Relaxed structures from a DFT study of HF adsorbed on bare bixbyite Y2O3(111)

They can include metastable forms and reference structures, such as a clean host or a free molecule. Learned potentials proposed many of the starting structures, and made any amorphous part.

A slab (FHO72Y48), relaxed in r2SCAN+rVV10 with the first 40 atoms held:
122
Lattice="14.9658 0 0 -7.4829 12.9608 0 0 0 25" pbc="T T F"
O -0.028 6.558 5
O -1.793 9.699 5
O 1.81 9.658 5.001
O 3.585 6.307 5.317
O -3.818 6.697 5.316
O 0.222 12.912 5.317
O 9.199 3.11 5.449
O 7.665 6.412 5.45
O 10.955 0.029 5.457
O 5.573 3.434 5.451
O 2.027 3.454 5.459
O 9.457 9.473 5.458
Y 7.277 2.026 5.811
Y 9.565 5.29 5.811
Y 5.596 5.64 5.811
Y -0.003 8.639 5.75
Y -1.866 5.791 5.893
Y 3.393 8.45 5.894
Y -1.538 11.675 5.894
Y 11.103 2.109 6.04
Y 3.754 2.286 6.041
Y 1.62 5.535 6.039
Y 7.582 8.562 6.041
Y -3.504 8.785 6.039
Y 1.873 11.597 6.039
Y 0.318 2.337 6.259
Y -5.621 11.512 6.259
Y 5.294 12.068 6.259
O 1.976 0.774 6.368
O 13.301 1.325 6.368
O 7.161 10.857 6.368
O 5.379 0.816 6.641
O 11.563 4.25 6.64
O 5.496 7.889 6.642
O -0.355 4.382 6.806
O 3.86 10.463 6.805
O -3.515 11.072 6.805
O -1.696 7.598 7.076
O 1.743 7.694 7.076
O -0.058 10.624 7.076
O 7.558 2.264 7.981
O 5.673 5.265 7.973
O 9.208 5.379 7.972
O 10.993 1.901 8.219
O 3.631 2.488 8.21
O 7.808 8.58 8.208
O -4.04 8.661 8.344
O 0.291 2.099 8.433
O 2.02 5.121 8.352
O -5.799 11.66 8.437
O 2.011 12.126 8.377
O 5.504 12.148 8.451
Y 2.135 0.879 8.802
Y 5.578 1.35 8.803
Y 13.13 1.408 8.835
Y 11.022 4.192 8.838
Y 5.849 7.459 8.806
Y 7.19 10.663 8.887
Y 0.007 4.308 9.008
Y 7.482 4.324 9.01
Y -3.736 10.789 9.008
Y 3.732 10.796 9.031
Y 9.119 1.186 9.213
Y 3.95 4.48 9.228
Y 1.829 7.225 9.198
Y 9.384 7.297 9.197
Y -2.13 7.739 9.199
Y 0.261 10.906 9.22
O -0.266 6.492 9.56
O 1.936 9.449 9.624
O 4.046 0.003 9.664
O -2.004 3.505 9.677
O 5.444 9.462 9.701
O -1.719 9.944 9.658
O 3.964 6.736 9.821
O 7.124 0.061 9.86
O 11.325 6.186 9.858
O 7.383 6.337 10.033
O 5.757 3.233 10.058
O 9.28 3.362 10.063
O 1.686 1.042 10.946
O 13.209 0.938 10.962
O 7.587 10.929 11.014
O 0.353 4.227 11.224
O -3.961 10.642 11.21
O 3.591 11.139 11.244
O 9.488 7.845 11.285
O 9.455 0.739 11.402
O 3.397 4.377 11.409
O -1.852 7.832 11.515
Y -0.306 6.272 11.75
O 1.667 7.309 11.667
Y 2.156 9.535 11.801
O 0.216 10.741 11.76
Y -2.014 9.933 11.886
Y -4.085 12.844 11.903
Y 7.473 0.084 11.975
Y -1.65 3.128 11.996
Y 3.857 6.535 11.994
Y 5.645 9.982 12.019
Y 11.572 0.181 12.148
Y -3.755 6.578 12.108
Y 1.847 2.846 12.152
Y 9.379 3.066 12.233
Y 5.399 3.353 12.216
Y 7.687 6.627 12.2
Y 9.143 9.85 12.29
Y 7.471 12.934 12.282
O 7.303 2.208 12.601
O -2.064 5.227 12.551
O 9.411 5.266 12.59
O 5.763 5.522 12.574
O 3.997 8.616 12.571
O 3.831 1.905 12.711
O 11.358 2.332 12.713
O 7.288 8.686 12.785
O -2.013 12.135 12.912
O 0.009 2.076 13.024
O -5.675 11.943 13.043
O 5.664 11.934 13.042
F -3.744 8.758 13.224
H -2.2 12.437 13.807

A slab (FHO72Y48), relaxed in r2SCAN+rVV10 with the first 40 atoms held:
122
Lattice="14.9658 0 0 -7.4829 12.9608 0 0 0 25" pbc="T T F"
O -0.028 6.558 5
O -1.793 9.699 5
O 1.81 9.658 5.001
O 3.585 6.307 5.317
O -3.818 6.697 5.316
O 0.222 12.912 5.317
O 9.199 3.11 5.449
O 7.665 6.412 5.45
O 10.955 0.029 5.457
O 5.573 3.434 5.451
O 2.027 3.454 5.459
O 9.457 9.473 5.458
Y 7.277 2.026 5.811
Y 9.565 5.29 5.811
Y 5.596 5.64 5.811
Y -0.003 8.639 5.75
Y -1.866 5.791 5.893
Y 3.393 8.45 5.894
Y -1.538 11.675 5.894
Y 11.103 2.109 6.04
Y 3.754 2.286 6.041
Y 1.62 5.535 6.039
Y 7.582 8.562 6.041
Y -3.504 8.785 6.039
Y 1.873 11.597 6.039
Y 0.318 2.337 6.259
Y -5.621 11.512 6.259
Y 5.294 12.068 6.259
O 1.976 0.774 6.368
O 13.301 1.325 6.368
O 7.161 10.857 6.368
O 5.379 0.816 6.641
O 11.563 4.25 6.64
O 5.496 7.889 6.642
O -0.355 4.382 6.806
O 3.86 10.463 6.805
O -3.515 11.072 6.805
O -1.696 7.598 7.076
O 1.743 7.694 7.076
O -0.058 10.624 7.076
O 7.559 2.266 7.975
O 5.671 5.268 7.968
O 9.207 5.395 7.975
O 10.997 1.907 8.22
O 3.629 2.488 8.21
O 7.799 8.572 8.211
O 0.288 2.107 8.436
O 2.016 5.123 8.353
O -4.051 8.664 8.355
O -5.808 11.659 8.443
O 2.03 12.124 8.369
O 5.519 12.143 8.454
Y 2.137 0.88 8.824
Y 5.583 1.335 8.807
Y 13.13 1.412 8.835
Y 11.019 4.197 8.84
Y 5.841 7.447 8.794
Y 7.205 10.652 8.887
Y 0.003 4.314 9.012
Y 7.481 4.302 8.989
Y -3.729 10.807 9.007
Y 3.731 10.8 9.006
Y 9.116 1.175 9.227
Y 3.951 4.471 9.221
Y 1.827 7.223 9.193
Y 9.375 7.304 9.207
Y -2.134 7.761 9.21
Y 0.276 10.912 9.224
O -0.27 6.507 9.567
O 1.97 9.443 9.615
O -1.711 9.963 9.64
O 4.043 0.004 9.664
O -2.01 3.512 9.683
O 5.443 9.459 9.69
O 7.146 0.057 9.83
O 3.966 6.738 9.821
O 11.299 6.211 9.881
O 7.366 6.31 10.04
O 5.756 3.234 10.053
O 9.278 3.366 10.055
O 13.219 0.935 10.962
O 1.68 1.036 10.954
O 7.583 10.813 11.061
O 0.339 4.244 11.233
O -4.001 10.595 11.188
O 3.646 11.122 11.243
O 9.36 7.837 11.331
O 9.479 0.742 11.397
O 3.397 4.388 11.392
O -1.875 7.845 11.528
O 1.68 7.31 11.682
O 0.301 10.709 11.714
Y -0.321 6.296 11.757
Y 2.175 9.52 11.788
Y -1.966 10.037 11.873
Y 5.572 10.061 11.939
Y 7.381 0.05 12
Y -1.643 3.136 12
Y 3.852 6.52 11.986
Y -3.97 12.847 11.974
Y 11.57 0.206 12.15
Y 1.845 2.845 12.14
Y -3.746 6.599 12.116
Y 9.38 3.01 12.217
Y 5.399 3.34 12.22
Y 7.716 6.504 12.174
Y 9.252 9.891 12.31
Y -7.461 12.941 12.283
O 7.308 2.228 12.576
O -2.079 5.238 12.555
O 9.402 5.233 12.58
O 5.765 5.525 12.61
O 4.063 8.606 12.583
O -1.988 12.131 12.566
O 3.808 1.958 12.718
O 11.378 2.33 12.734
O 0.008 2.067 13.026
O 5.673 11.933 13.039
O 7.268 8.644 13.092
O -5.656 11.936 13.059
F -3.853 8.709 13.258
H 6.886 8.613 13.975

A slab (FHO72Y48), relaxed in r2SCAN+rVV10 with the first 40 atoms held:
122
Lattice="14.9658 0 0 -7.4829 12.9608 0 0 0 25" pbc="T T F"
O -0.028 6.558 5
O -1.793 9.699 5
O 1.81 9.658 5.001
O 3.585 6.307 5.317
O -3.818 6.697 5.316
O 0.222 12.912 5.317
O 9.199 3.11 5.449
O 7.665 6.412 5.45
O 10.955 0.029 5.457
O 5.573 3.434 5.451
O 2.027 3.454 5.459
O 9.457 9.473 5.458
Y 7.277 2.026 5.811
Y 9.565 5.29 5.811
Y 5.596 5.64 5.811
Y -0.003 8.639 5.75
Y -1.866 5.791 5.893
Y 3.393 8.45 5.894
Y -1.538 11.675 5.894
Y 11.103 2.109 6.04
Y 3.754 2.286 6.041
Y 1.62 5.535 6.039
Y 7.582 8.562 6.041
Y -3.504 8.785 6.039
Y 1.873 11.597 6.039
Y 0.318 2.337 6.259
Y -5.621 11.512 6.259
Y 5.294 12.068 6.259
O 1.976 0.774 6.368
O 13.301 1.325 6.368
O 7.161 10.857 6.368
O 5.379 0.816 6.641
O 11.563 4.25 6.64
O 5.496 7.889 6.642
O -0.355 4.382 6.806
O 3.86 10.463 6.805
O -3.515 11.072 6.805
O -1.696 7.598 7.076
O 1.743 7.694 7.076
O -0.058 10.624 7.076
O 7.559 2.268 7.976
O 5.671 5.268 7.97
O 9.204 5.373 7.967
O 10.995 1.9 8.216
O 3.627 2.486 8.209
O 7.809 8.582 8.208
O -4.048 8.663 8.345
O 0.288 2.103 8.439
O 2.012 5.12 8.353
O -5.804 11.667 8.434
O 2.029 12.12 8.378
O 5.52 12.148 8.454
Y 2.135 0.881 8.806
Y 5.593 1.345 8.797
Y 13.122 1.414 8.819
Y 11.016 4.188 8.837
Y 5.848 7.457 8.806
Y 7.203 10.663 8.889
Y -0.002 4.318 9.011
Y 7.477 4.311 9.005
Y -3.748 10.793 9.009
Y 3.739 10.794 9.03
Y 9.112 1.173 9.23
Y 3.949 4.478 9.22
Y 1.828 7.224 9.196
Y 9.382 7.281 9.172
Y -2.135 7.756 9.21
Y 0.271 10.91 9.227
O -0.274 6.504 9.563
O 1.963 9.442 9.611
O -1.735 9.97 9.65
O 4.049 0.011 9.662
O -2.012 3.5 9.684
O 5.473 9.469 9.719
O 7.139 0.058 9.83
O 3.965 6.739 9.819
O 11.323 6.187 9.853
O 7.376 6.327 10.025
O 5.749 3.231 10.053
O 9.277 3.363 10.057
O 13.201 0.931 10.956
O 1.685 0.996 10.959
O 7.649 10.945 11.045
O 0.332 4.236 11.23
O -4.053 10.648 11.209
O 3.618 11.127 11.246
O 9.462 7.818 11.262
O 9.462 0.742 11.399
O 3.382 4.375 11.388
O -1.879 7.847 11.53
O 1.669 7.303 11.666
O 0.272 10.709 11.717
Y -0.323 6.299 11.753
Y 2.169 9.526 11.789
Y -1.999 10.033 11.872
Y -3.923 12.862 11.888
Y 7.386 0.05 11.998
Y -1.663 3.145 11.997
Y 3.847 6.524 11.99
Y 5.641 9.973 12.021
Y 11.539 0.182 12.149
Y 1.839 2.84 12.123
Y -3.757 6.575 12.106
Y 14.886 0.011 12.173
Y 9.367 3.04 12.223
Y 5.396 3.344 12.216
Y 7.67 6.582 12.191
Y 9.15 9.729 12.252
O 7.298 2.228 12.578
O -2.072 5.23 12.56
O 9.403 5.255 12.581
O 5.749 5.507 12.578
O 4.016 8.602 12.579
O -2.006 12.145 12.565
O 3.793 1.935 12.714
O 11.365 2.327 12.719
O 7.285 8.654 12.779
O 0.002 2.051 13.01
O 5.679 11.944 13.029
F -3.883 8.718 13.252
O -5.665 11.944 13.258
H -5.585 12.123 14.199

A slab (FHO72Y48), relaxed in r2SCAN+rVV10 with the first 40 atoms held:
122
Lattice="14.9658 0 0 -7.4829 12.9608 0 0 0 25" pbc="T T F"
O -0.028 6.558 5
O -1.793 9.699 5
O 1.81 9.658 5.001
O 3.585 6.307 5.317
O -3.818 6.697 5.316
O 0.222 12.912 5.317
O 9.199 3.11 5.449
O 7.665 6.412 5.45
O 10.955 0.029 5.457
O 5.573 3.434 5.451
O 2.027 3.454 5.459
O 9.457 9.473 5.458
Y 7.277 2.026 5.811
Y 9.565 5.29 5.811
Y 5.596 5.64 5.811
Y -0.003 8.639 5.75
Y -1.866 5.791 5.893
Y 3.393 8.45 5.894
Y -1.538 11.675 5.894
Y 11.103 2.109 6.04
Y 3.754 2.286 6.041
Y 1.62 5.535 6.039
Y 7.582 8.562 6.041
Y -3.504 8.785 6.039
Y 1.873 11.597 6.039
Y 0.318 2.337 6.259
Y -5.621 11.512 6.259
Y 5.294 12.068 6.259
O 1.976 0.774 6.368
O 13.301 1.325 6.368
O 7.161 10.857 6.368
O 5.379 0.816 6.641
O 11.563 4.25 6.64
O 5.496 7.889 6.642
O -0.355 4.382 6.806
O 3.86 10.463 6.805
O -3.515 11.072 6.805
O -1.696 7.598 7.076
O 1.743 7.694 7.076
O -0.058 10.624 7.076
O 7.548 2.285 7.974
O 5.662 5.276 7.975
O 9.206 5.411 7.968
O 11.004 1.916 8.21
O 3.632 2.478 8.22
O 7.82 8.569 8.209
O 1.998 5.136 8.368
O -4.057 8.649 8.352
O -5.805 11.652 8.435
O 2.042 12.132 8.354
O 5.514 12.155 8.443
O 0.27 2.104 8.454
Y 2.137 0.878 8.836
Y 5.605 1.315 8.841
Y 11.009 4.174 8.794
Y 5.844 7.453 8.807
Y 7.173 10.665 8.824
Y 13.102 1.39 8.887
Y 0.001 4.324 9.007
Y 7.464 4.326 8.989
Y -3.751 10.796 9.012
Y 3.737 10.782 9.008
Y 9.118 1.185 9.206
Y 3.939 4.473 9.227
Y 1.826 7.259 9.224
Y 9.377 7.299 9.221
Y -2.145 7.762 9.193
Y 0.302 10.923 9.211
O -0.294 6.528 9.614
O 1.998 9.454 9.639
O -1.716 9.936 9.566
O -2.016 3.512 9.689
O 5.461 9.452 9.664
O -3.44 12.94 9.682
O 11.332 6.152 9.82
O 3.956 6.738 9.829
O 7.209 0.064 9.88
O 9.261 3.422 10.038
O 5.756 3.237 10.054
O 7.402 6.354 10.053
O 1.68 1.04 10.962
O 7.537 10.982 10.954
O 13.052 0.982 11.06
O 0.323 4.237 11.242
O -3.981 10.539 11.233
O 3.687 11.123 11.189
O 9.588 0.933 11.328
O 3.383 4.375 11.396
O 9.581 7.82 11.391
O 0.247 10.657 11.529
O 1.638 7.339 11.712
O -1.995 7.845 11.681
Y -0.33 6.311 11.788
Y -1.872 10.086 11.757
Y -1.559 3.099 11.939
Y 2.188 9.635 11.871
Y 11.199 6.36 11.986
Y 3.833 6.537 12
Y 5.624 9.971 11.974
Y -3.949 12.81 12.001
Y 9.021 9.934 12.14
Y 0.102 12.902 12.116
Y 1.873 2.832 12.15
Y 9.254 3.022 12.173
Y 5.397 3.326 12.217
Y 7.673 6.61 12.22
Y 7.45 12.946 12.283
Y 3.935 12.96 12.311
O 7.311 2.197 12.579
O -2.065 5.134 12.583
O 9.382 5.201 12.608
O 5.755 5.512 12.576
O 4.014 8.61 12.566
O -1.91 12.138 12.554
O 3.808 1.936 12.733
O 7.271 8.678 12.717
O 0.011 2.075 13.038
O -5.701 11.915 13.026
O 11.332 2.342 13.09
O 5.678 11.886 13.057
F 1.98 11.951 13.262
H 11.496 2.697 13.971

A slab (FHO72Y48), relaxed in r2SCAN+rVV10 with the first 40 atoms held:
122
Lattice="14.9658 0 0 -7.4829 12.9608 0 0 0 25" pbc="T T F"
O -0.028 6.558 5
O -1.793 9.699 5
O 1.81 9.658 5.001
O 3.585 6.307 5.317
O -3.818 6.697 5.316
O 0.222 12.912 5.317
O 9.199 3.11 5.449
O 7.665 6.412 5.45
O 10.955 0.029 5.457
O 5.573 3.434 5.451
O 2.027 3.454 5.459
O 9.457 9.473 5.458
Y 7.277 2.026 5.811
Y 9.565 5.29 5.811
Y 5.596 5.64 5.811
Y -0.003 8.639 5.75
Y -1.866 5.791 5.893
Y 3.393 8.45 5.894
Y -1.538 11.675 5.894
Y 11.103 2.109 6.04
Y 3.754 2.286 6.041
Y 1.62 5.535 6.039
Y 7.582 8.562 6.041
Y -3.504 8.785 6.039
Y 1.873 11.597 6.039
Y 0.318 2.337 6.259
Y -5.621 11.512 6.259
Y 5.294 12.068 6.259
O 1.976 0.774 6.368
O 13.301 1.325 6.368
O 7.161 10.857 6.368
O 5.379 0.816 6.641
O 11.563 4.25 6.64
O 5.496 7.889 6.642
O -0.355 4.382 6.806
O 3.86 10.463 6.805
O -3.515 11.072 6.805
O -1.696 7.598 7.076
O 1.743 7.694 7.076
O -0.058 10.624 7.076
O 7.562 2.277 7.968
O 5.685 5.277 7.975
O 9.217 5.414 7.975
O 10.991 1.899 8.209
O 3.637 2.468 8.21
O 7.81 8.571 8.221
O 0.283 2.103 8.443
O 1.998 5.121 8.355
O -4.039 8.657 8.369
O 2.032 12.144 8.353
O 5.507 12.157 8.436
O -5.8 11.67 8.454
Y 5.59 1.335 8.794
Y 13.129 1.412 8.824
Y 11.012 4.167 8.806
Y 5.815 7.444 8.84
Y 7.171 10.666 8.836
Y 2.132 0.914 8.887
Y -0.018 4.328 9.008
Y 7.493 4.328 8.989
Y -3.743 10.793 9.007
Y 3.739 10.806 9.011
Y 9.112 1.186 9.221
Y 3.947 4.467 9.206
Y 1.822 7.232 9.211
Y 9.383 7.307 9.228
Y -2.114 7.744 9.223
Y 0.308 10.932 9.193
O -0.298 6.499 9.641
O 1.977 9.473 9.567
O -1.686 9.946 9.614
O 12.934 3.5 9.664
O 5.44 9.465 9.684
O -3.437 12.945 9.69
O 7.141 0.065 9.82
O 11.336 6.161 9.829
O 3.931 6.68 9.881
O 5.813 3.224 10.039
O 9.281 3.368 10.053
O 7.404 6.352 10.055
O 13.223 0.938 10.954
O 7.54 10.981 10.963
O 1.804 1.162 11.061
O 0.302 4.203 11.191
O -3.979 10.557 11.243
O 3.631 11.133 11.233
O 3.494 4.185 11.327
O 9.462 0.748 11.391
O 9.576 7.838 11.397
O 1.619 7.413 11.53
O -1.95 7.868 11.713
O 0.306 10.76 11.681
Y 2.185 9.534 11.757
Y -1.856 10.085 11.787
Y -0.237 6.244 11.87
Y -4.023 12.756 11.939
Y 7.388 0.076 11.986
Y -1.663 3.1 11.974
Y 11.223 6.368 11.999
Y 5.582 9.971 12
Y 11.573 0.176 12.14
Y 3.637 6.416 12.117
Y 9.367 3.006 12.219
Y 5.469 3.429 12.173
Y 7.661 6.619 12.217
Y 8.995 9.918 12.15
Y 0.001 0.032 12.283
Y 1.77 3.069 12.312
O 7.293 2.229 12.609
O -2.037 5.175 12.566
O 9.374 5.215 12.576
O 5.727 5.525 12.58
O 3.98 8.541 12.556
O -2.007 12.177 12.582
O 11.36 2.32 12.718
O 7.252 8.69 12.734
O -5.695 11.908 13.039
O 5.683 11.936 13.026
O 3.839 1.972 13.092
O -0.031 2.096 13.058
F 1.882 5.262 13.266
H 4.054 1.659 13.978

A slab (FHO72Y48), relaxed in r2SCAN+rVV10 with the first 40 atoms held:
122
Lattice="14.9658 0 0 -7.4829 12.9608 0 0 0 25" pbc="T T F"
O -0.028 6.558 5
O -1.793 9.699 5
O 1.81 9.658 5.001
O 3.585 6.307 5.317
O -3.818 6.697 5.316
O 0.222 12.912 5.317
O 9.199 3.11 5.449
O 7.665 6.412 5.45
O 10.955 0.029 5.457
O 5.573 3.434 5.451
O 2.027 3.454 5.459
O 9.457 9.473 5.458
Y 7.277 2.026 5.811
Y 9.565 5.29 5.811
Y 5.596 5.64 5.811
Y -0.003 8.639 5.75
Y -1.866 5.791 5.893
Y 3.393 8.45 5.894
Y -1.538 11.675 5.894
Y 11.103 2.109 6.04
Y 3.754 2.286 6.041
Y 1.62 5.535 6.039
Y 7.582 8.562 6.041
Y -3.504 8.785 6.039
Y 1.873 11.597 6.039
Y 0.318 2.337 6.259
Y -5.621 11.512 6.259
Y 5.294 12.068 6.259
O 1.976 0.774 6.368
O 13.301 1.325 6.368
O 7.161 10.857 6.368
O 5.379 0.816 6.641
O 11.563 4.25 6.64
O 5.496 7.889 6.642
O -0.355 4.382 6.806
O 3.86 10.463 6.805
O -3.515 11.072 6.805
O -1.696 7.598 7.076
O 1.743 7.694 7.076
O -0.058 10.624 7.076
O 7.534 2.291 7.973
O 5.662 5.278 7.982
O 9.203 5.41 7.974
O 11.006 1.904 8.208
O 3.629 2.484 8.22
O 7.819 8.566 8.21
O 2.035 12.123 8.345
O 2.009 5.151 8.378
O -4.062 8.646 8.352
O -5.814 11.654 8.433
O 5.511 12.147 8.438
O 0.283 2.115 8.451
Y 2.134 0.88 8.836
Y 5.599 1.314 8.838
Y 11.015 4.16 8.806
Y 5.86 7.449 8.802
Y 7.174 10.667 8.802
Y 13.119 1.397 8.887
Y -0.003 4.326 9.031
Y 7.483 4.313 9.01
Y -3.759 10.795 9.008
Y 3.725 10.796 9.007
Y 9.107 1.18 9.197
Y 3.948 4.465 9.213
Y 1.828 7.276 9.22
Y 9.384 7.294 9.229
Y -2.144 7.759 9.198
Y 0.281 10.931 9.199
O -0.271 6.555 9.625
O -1.731 9.939 9.56
O -2.014 3.51 9.702
O 5.46 9.45 9.665
O 1.985 9.472 9.658
O -3.449 12.939 9.678
O 11.331 6.154 9.822
O 7.174 0.054 9.861
O 3.971 6.755 9.861
O 9.277 3.391 10.034
O 5.752 3.237 10.064
O 7.401 6.353 10.059
O 7.539 10.974 10.947
O 13.151 0.92 11.014
O 1.687 1.046 10.963
O 0.365 4.276 11.245
O -4.002 10.536 11.224
O 3.712 11.064 11.21
O 9.53 0.814 11.287
O 3.393 4.397 11.403
O 9.572 7.825 11.41
O 0.222 10.643 11.514
O -1.99 7.857 11.669
Y -1.902 10.084 11.75
Y -0.307 6.321 11.802
O 1.707 7.398 11.762
Y 2.123 9.733 11.885
Y 5.68 10.069 11.903
Y -1.664 3.076 12.019
Y 11.211 6.347 11.994
Y 3.816 6.441 11.975
Y -3.953 12.819 11.996
Y 1.85 2.842 12.148
Y 0.088 12.916 12.108
Y 9.375 2.983 12.2
Y 5.445 3.3 12.234
Y 7.684 6.603 12.217
Y 9.022 9.932 12.153
Y 14.945 0.017 12.282
Y 11.439 0.111 12.289
O 7.335 2.17 12.591
O -2.023 5.186 12.572
O 9.381 5.203 12.575
O 5.74 5.526 12.602
O -1.928 12.128 12.552
O 3.82 1.952 12.714
O 7.215 8.685 12.712
O 11.358 2.3 12.787
O 4.031 8.632 12.913
O 0.016 2.083 13.042
O -5.693 11.909 13.025
O 5.694 11.897 13.044
F 1.973 11.811 13.227
H 4.382 8.644 13.81

A slab (FHO72Y48), relaxed in r2SCAN+rVV10 with the first 40 atoms held:
122
Lattice="14.9658 0 0 -7.4829 12.9608 0 0 0 25" pbc="T T F"
O -0.028 6.558 5
O -1.793 9.699 5
O 1.81 9.658 5.001
O 3.585 6.307 5.317
O -3.818 6.697 5.316
O 0.222 12.912 5.317
O 9.199 3.11 5.449
O 7.665 6.412 5.45
O 10.955 0.029 5.457
O 5.573 3.434 5.451
O 2.027 3.454 5.459
O 9.457 9.473 5.458
Y 7.277 2.026 5.811
Y 9.565 5.29 5.811
Y 5.596 5.64 5.811
Y -0.003 8.639 5.75
Y -1.866 5.791 5.893
Y 3.393 8.45 5.894
Y -1.538 11.675 5.894
Y 11.103 2.109 6.04
Y 3.754 2.286 6.041
Y 1.62 5.535 6.039
Y 7.582 8.562 6.041
Y -3.504 8.785 6.039
Y 1.873 11.597 6.039
Y 0.318 2.337 6.259
Y -5.621 11.512 6.259
Y 5.294 12.068 6.259
O 1.976 0.774 6.368
O 13.301 1.325 6.368
O 7.161 10.857 6.368
O 5.379 0.816 6.641
O 11.563 4.25 6.64
O 5.496 7.889 6.642
O -0.355 4.382 6.806
O 3.86 10.463 6.805
O -3.515 11.072 6.805
O -1.696 7.598 7.076
O 1.743 7.694 7.076
O -0.058 10.624 7.076
O 7.53 2.298 7.967
O 5.665 5.275 7.976
O 9.206 5.411 7.97
O 11.008 1.902 8.208
O 3.627 2.484 8.217
O 7.819 8.572 8.208
O 2.04 12.13 8.345
O 1.996 5.139 8.378
O -4.059 8.654 8.353
O -5.809 11.654 8.439
O 5.519 12.149 8.434
O 0.274 2.101 8.454
Y 2.142 0.885 8.819
Y 5.598 1.322 8.837
Y 11.013 4.162 8.806
Y 5.848 7.439 8.797
Y 7.175 10.667 8.806
Y 13.112 1.386 8.889
Y -0.008 4.321 9.03
Y 7.475 4.324 9.005
Y -3.746 10.799 9.011
Y 3.734 10.805 9.008
Y 9.094 1.19 9.171
Y 3.939 4.478 9.23
Y 1.826 7.266 9.227
Y 9.383 7.297 9.22
Y -2.144 7.761 9.196
Y 0.298 10.927 9.21
O -0.291 6.535 9.611
O -1.717 9.941 9.563
O 12.943 3.482 9.719
O 5.465 9.443 9.662
O 2.015 9.473 9.65
O -3.45 12.948 9.685
O 11.333 6.152 9.819
O 3.961 6.744 9.83
O 7.176 0.056 9.853
O 9.271 3.404 10.025
O 5.754 3.24 10.057
O 7.403 6.361 10.053
O 13.134 0.859 11.045
O 1.685 1.058 10.956
O 7.5 10.998 10.959
O 0.341 4.259 11.247
O -3.985 10.55 11.229
O 3.761 11.141 11.209
O 9.519 0.853 11.262
O 3.391 4.391 11.399
O 9.577 7.84 11.388
O 0.25 10.66 11.53
O 1.651 7.366 11.717
O -1.997 7.859 11.666
Y -0.321 6.314 11.789
Y -1.87 10.086 11.753
Y 2.202 9.671 11.873
Y 5.614 9.922 11.888
Y -1.67 3.083 12.021
Y 11.206 6.362 11.989
Y 3.83 6.534 11.998
Y -3.931 12.824 11.997
Y 1.868 2.872 12.149
Y 9.019 9.944 12.123
Y 0.086 12.922 12.106
Y 0.046 0.058 12.174
Y 9.345 3.023 12.191
Y 5.429 3.324 12.223
Y 7.678 6.611 12.216
Y 11.33 0.167 12.251
O 7.329 2.185 12.581
O -2.045 5.176 12.578
O 9.374 5.224 12.578
O 5.76 5.522 12.578
O 4.034 8.62 12.566
O -1.921 12.134 12.561
O 3.812 1.95 12.719
O 7.258 8.703 12.715
O 11.332 2.32 12.778
O 0.018 2.066 13.029
O -5.711 11.928 13.01
O 5.689 11.891 13.257
F 2.008 11.961 13.252
H 5.801 11.732 14.199
